Relaxed structures from a DFT study of HNMe2 adsorbed on Si(100)-(2×1), with one OH and one H on each dimer, and every OH on the same side of the row

They can include metastable forms and reference structures, such as a clean host or a free molecule. Learned potentials proposed many of the starting structures, and made any amorphous part.

A slab (C2H31NO4Si56), relaxed in r2SCAN+rVV10 with the first 32 atoms held:
94
Lattice="10.8715 0 0 0 10.8715 0 0 0 32" pbc="T T F"
H 0.806 0.806 5.006
H 6.239 0.804 5
H 1.912 1.912 5.006
H 7.35 1.914 5
H 3.524 3.524 5.006
H 8.957 3.522 5
H 4.63 4.63 5.006
H 10.068 4.632 5
H 0.804 6.239 5
H 6.242 6.242 5.006
H 7.348 7.348 5.006
H 1.914 7.35 5
H 3.522 8.957 5
H 8.959 8.959 5.006
H 4.632 10.068 5
H 10.066 10.066 5.006
Si 0 0 5.928
Si 5.436 0 5.928
Si 2.718 2.718 5.928
Si 8.154 2.718 5.928
Si 0 5.436 5.928
Si 5.436 5.436 5.928
Si 2.718 8.154 5.928
Si 8.154 8.154 5.928
Si 4.077 1.359 7.287
Si 9.513 1.359 7.287
Si 1.359 4.077 7.287
Si 6.795 4.077 7.287
Si 4.077 6.795 7.287
Si 9.513 6.795 7.287
Si 1.359 9.513 7.287
Si 6.795 9.513 7.287
Si 8.133 0.025 8.643
Si 5.462 2.705 8.644
Si 10.848 2.739 8.644
Si 8.168 5.41 8.644
Si 2.697 5.46 8.645
Si 0.03 8.137 8.643
Si 5.411 8.175 8.644
Si 2.735 10.843 8.643
Si 1.351 1.349 9.919
Si 4.086 4.09 9.925
Si 6.778 6.783 9.925
Si 9.524 9.523 9.919
Si 6.8 1.368 10.077
Si 9.506 4.074 10.077
Si 1.368 6.803 10.082
Si 4.068 9.504 10.081
Si 2.746 2.689 11.207
Si 8.183 8.124 11.203
Si 10.866 0.007 11.271
Si 5.42 5.448 11.286
Si 5.434 0.002 11.452
Si 8.155 2.719 11.492
Si 0.007 5.431 11.455
Si 2.728 8.145 11.506
Si 1.448 3.986 12.646
Si 6.877 9.425 12.637
Si 4.019 1.421 12.722
Si 6.72 4.142 12.742
Si 9.454 6.85 12.716
Si 1.293 9.584 12.741
Si 9.576 1.302 12.779
Si 4.125 6.718 12.818
Si 2.218 0.516 13.938
Si 0.529 2.254 13.945
Si 4.924 3.216 13.947
Si 7.66 5.939 13.936
Si 5.98 7.681 13.932
Si 10.358 8.655 13.929
Si 8.618 10.334 13.919
Si 3.155 4.879 13.993
H 2.593 0.163 15.342
H 5.298 2.823 15.341
H 8.03 5.595 15.344
H 10.683 8.292 15.342
O 7.976 10.598 15.446
O 0.156 2.776 15.479
O 2.526 5.108 15.486
O 5.662 8.239 15.483
H 6.231 8.974 15.747
H 0.73 3.491 15.785
H 2.548 8.402 15.82
H 8.496 0.273 16.043
H 2.962 5.827 16.104
H 4.396 7.285 16.693
C 2.54 8.069 16.859
N 3.486 6.968 17.02
H 1.534 7.72 17.098
H 2.778 8.927 17.501
C 3.578 6.498 18.399
H 4.332 5.714 18.467
H 2.618 6.076 18.701
H 3.837 7.302 19.1

A slab (C2H31NO4Si56), relaxed in r2SCAN+rVV10 with the first 32 atoms held:
94
Lattice="10.8715 0 0 0 10.8715 0 0 0 32" pbc="T T F"
H 0.806 0.806 5.006
H 6.239 0.804 5
H 1.912 1.912 5.006
H 7.35 1.914 5
H 3.524 3.524 5.006
H 8.957 3.522 5
H 4.63 4.63 5.006
H 10.068 4.632 5
H 0.804 6.239 5
H 6.242 6.242 5.006
H 7.348 7.348 5.006
H 1.914 7.35 5
H 3.522 8.957 5
H 8.959 8.959 5.006
H 4.632 10.068 5
H 10.066 10.066 5.006
Si 0 0 5.928
Si 5.436 0 5.928
Si 2.718 2.718 5.928
Si 8.154 2.718 5.928
Si 0 5.436 5.928
Si 5.436 5.436 5.928
Si 2.718 8.154 5.928
Si 8.154 8.154 5.928
Si 4.077 1.359 7.287
Si 9.513 1.359 7.287
Si 1.359 4.077 7.287
Si 6.795 4.077 7.287
Si 4.077 6.795 7.287
Si 9.513 6.795 7.287
Si 1.359 9.513 7.287
Si 6.795 9.513 7.287
Si 8.133 0.025 8.644
Si 5.462 2.704 8.644
Si 10.848 2.739 8.644
Si 8.168 5.41 8.644
Si 2.697 5.46 8.645
Si 0.03 8.137 8.643
Si 5.412 8.175 8.644
Si 2.735 10.842 8.643
Si 1.351 1.348 9.92
Si 4.086 4.09 9.925
Si 6.779 6.783 9.926
Si 9.524 9.523 9.92
Si 6.8 1.367 10.077
Si 9.506 4.074 10.077
Si 1.368 6.802 10.082
Si 4.069 9.504 10.081
Si 2.746 2.688 11.207
Si 8.184 8.123 11.204
Si 10.867 0.007 11.271
Si 5.421 5.447 11.286
Si 5.435 0.001 11.453
Si 8.156 2.718 11.493
Si 0.007 5.431 11.456
Si 2.728 8.144 11.506
Si 1.448 3.985 12.646
Si 6.878 9.425 12.639
Si 4.02 1.42 12.723
Si 6.721 4.142 12.742
Si 9.455 6.85 12.718
Si 1.294 9.583 12.74
Si 9.576 1.301 12.78
Si 4.125 6.717 12.817
Si 2.219 0.514 13.938
Si 0.53 2.253 13.946
Si 4.924 3.216 13.947
Si 7.659 5.939 13.937
Si 5.979 7.681 13.931
Si 10.36 8.653 13.93
Si 8.62 10.333 13.921
Si 3.155 4.879 13.992
H 2.594 0.16 15.343
H 5.298 2.823 15.341
H 8.029 5.595 15.345
H 10.69 8.29 15.343
O 7.978 10.597 15.448
O 0.157 2.775 15.48
O 2.526 5.11 15.485
O 5.657 8.239 15.482
H 6.226 8.973 15.748
H 0.73 3.491 15.785
H 8.498 0.272 16.044
H 2.473 8.411 15.954
H 2.966 5.826 16.104
H 4.388 7.299 16.675
N 3.503 6.946 17.035
C 2.522 8.027 16.973
H 1.537 7.639 17.239
H 2.767 8.856 17.648
H 4.459 5.653 18.374
C 3.682 6.417 18.383
H 2.751 5.953 18.715
H 3.956 7.194 19.107

A slab (C2H31NO4Si56), relaxed in r2SCAN+rVV10 with the first 32 atoms held:
94
Lattice="10.8715 0 0 0 10.8715 0 0 0 32" pbc="T T F"
H 0.806 0.806 5.006
H 6.239 0.804 5
H 1.912 1.912 5.006
H 7.35 1.914 5
H 3.524 3.524 5.006
H 8.957 3.522 5
H 4.63 4.63 5.006
H 10.068 4.632 5
H 0.804 6.239 5
H 6.242 6.242 5.006
H 7.348 7.348 5.006
H 1.914 7.35 5
H 3.522 8.957 5
H 8.959 8.959 5.006
H 4.632 10.068 5
H 10.066 10.066 5.006
Si 0 0 5.928
Si 5.436 0 5.928
Si 2.718 2.718 5.928
Si 8.154 2.718 5.928
Si 0 5.436 5.928
Si 5.436 5.436 5.928
Si 2.718 8.154 5.928
Si 8.154 8.154 5.928
Si 4.077 1.359 7.287
Si 9.513 1.359 7.287
Si 1.359 4.077 7.287
Si 6.795 4.077 7.287
Si 4.077 6.795 7.287
Si 9.513 6.795 7.287
Si 1.359 9.513 7.287
Si 6.795 9.513 7.287
Si 8.133 0.025 8.645
Si 5.465 2.701 8.643
Si 10.847 2.739 8.645
Si 8.17 5.407 8.643
Si 2.697 5.46 8.643
Si 0.026 8.141 8.644
Si 5.412 8.175 8.644
Si 2.732 10.846 8.644
Si 1.342 1.347 9.926
Si 4.088 4.087 9.919
Si 6.787 6.785 9.919
Si 9.522 9.526 9.925
Si 6.803 1.367 10.082
Si 9.504 4.069 10.081
Si 1.364 6.803 10.077
Si 4.07 9.51 10.077
Si 2.748 2.688 11.203
Si 8.181 8.125 11.207
Si 10.856 0.012 11.286
Si 5.431 5.443 11.271
Si 8.164 2.709 11.507
Si 10.87 5.437 11.452
Si 2.72 8.154 11.492
Si 5.443 10.867 11.455
Si 1.442 3.989 12.638
Si 6.884 9.422 12.646
Si 4.019 1.415 12.716
Si 6.729 4.148 12.741
Si 9.455 6.857 12.722
Si 1.285 9.578 12.742
Si 9.561 1.282 12.819
Si 4.14 6.737 12.779
Si 2.224 0.503 13.936
Si 0.545 2.245 13.933
Si 4.922 3.219 13.928
Si 3.183 4.898 13.919
Si 7.653 5.952 13.937
Si 5.965 7.69 13.945
Si 10.36 8.652 13.947
Si 8.591 10.315 13.993
H 2.595 0.159 15.343
H 5.247 2.856 15.342
H 8.027 5.6 15.342
H 10.734 8.258 15.341
O 2.541 5.162 15.446
O 0.229 2.803 15.484
O 5.591 8.21 15.479
O 7.962 10.543 15.487
H 0.798 3.538 15.747
H 8.035 2.96 15.774
H 6.165 8.926 15.786
H 3.061 5.708 16.043
H 8.398 0.389 16.105
H 9.847 1.829 16.704
C 8.005 2.65 16.819
N 8.925 1.533 17.018
H 6.989 2.328 17.051
H 8.251 3.516 17.446
C 8.979 1.085 18.405
H 9.711 0.283 18.502
H 8.002 0.693 18.695
H 9.243 1.893 19.099

A slab (C2H31NO4Si56), relaxed in r2SCAN+rVV10 with the first 32 atoms held:
94
Lattice="10.8715 0 0 0 10.8715 0 0 0 32" pbc="T T F"
H 0.806 0.806 5.006
H 6.239 0.804 5
H 1.912 1.912 5.006
H 7.35 1.914 5
H 3.524 3.524 5.006
H 8.957 3.522 5
H 4.63 4.63 5.006
H 10.068 4.632 5
H 0.804 6.239 5
H 6.242 6.242 5.006
H 7.348 7.348 5.006
H 1.914 7.35 5
H 3.522 8.957 5
H 8.959 8.959 5.006
H 4.632 10.068 5
H 10.066 10.066 5.006
Si 0 0 5.928
Si 5.436 0 5.928
Si 2.718 2.718 5.928
Si 8.154 2.718 5.928
Si 0 5.436 5.928
Si 5.436 5.436 5.928
Si 2.718 8.154 5.928
Si 8.154 8.154 5.928
Si 4.077 1.359 7.287
Si 9.513 1.359 7.287
Si 1.359 4.077 7.287
Si 6.795 4.077 7.287
Si 4.077 6.795 7.287
Si 9.513 6.795 7.287
Si 1.359 9.513 7.287
Si 6.795 9.513 7.287
Si 8.132 0.025 8.643
Si 5.462 2.704 8.643
Si 10.847 2.741 8.643
Si 8.167 5.412 8.644
Si 2.697 5.459 8.645
Si 0.029 8.136 8.644
Si 5.412 8.174 8.644
Si 2.736 10.842 8.642
Si 1.353 1.352 9.916
Si 4.087 4.089 9.926
Si 6.778 6.784 9.928
Si 9.522 9.522 9.919
Si 6.801 1.369 10.077
Si 9.508 4.077 10.076
Si 1.366 6.801 10.082
Si 4.069 9.502 10.08
Si 2.745 2.69 11.209
Si 8.181 8.127 11.209
Si 10.867 0.012 11.262
Si 5.419 5.447 11.288
Si 5.436 -0.001 11.45
Si 8.156 2.725 11.489
Si 0.009 5.429 11.46
Si 2.729 8.139 11.504
Si 6.872 9.424 12.645
Si 4.022 1.417 12.72
Si 1.458 3.991 12.654
Si 6.724 4.147 12.744
Si 9.451 6.848 12.721
Si 1.297 9.587 12.727
Si 9.58 1.31 12.77
Si 4.125 6.716 12.823
Si 2.221 0.509 13.934
Si 0.535 2.251 13.942
Si 4.935 3.204 13.947
Si 7.653 5.947 13.946
Si 5.965 7.688 13.949
Si 10.348 8.674 13.905
Si 8.612 10.354 13.912
Si 3.18 4.869 14.007
H 2.589 0.138 15.338
H 5.309 2.809 15.339
H 8.035 5.593 15.348
H 10.667 8.348 15.331
O 8 10.63 15.445
O 0.161 2.763 15.481
O 2.633 5.038 15.538
O 5.611 8.246 15.479
H 0.781 3.426 15.813
H 6.189 8.964 15.769
H 8.506 0.35 16.011
H 2.423 5.966 15.952
H 1.721 7.983 16.136
H 0.024 6.468 16.774
N 1.981 7.225 16.759
H 3.889 8.03 17.06
C 0.796 6.767 17.483
C 3.052 7.666 17.652
H 1.069 5.896 18.082
H 3.392 6.81 18.239
H 0.387 7.534 18.152
H 2.72 8.45 18.344
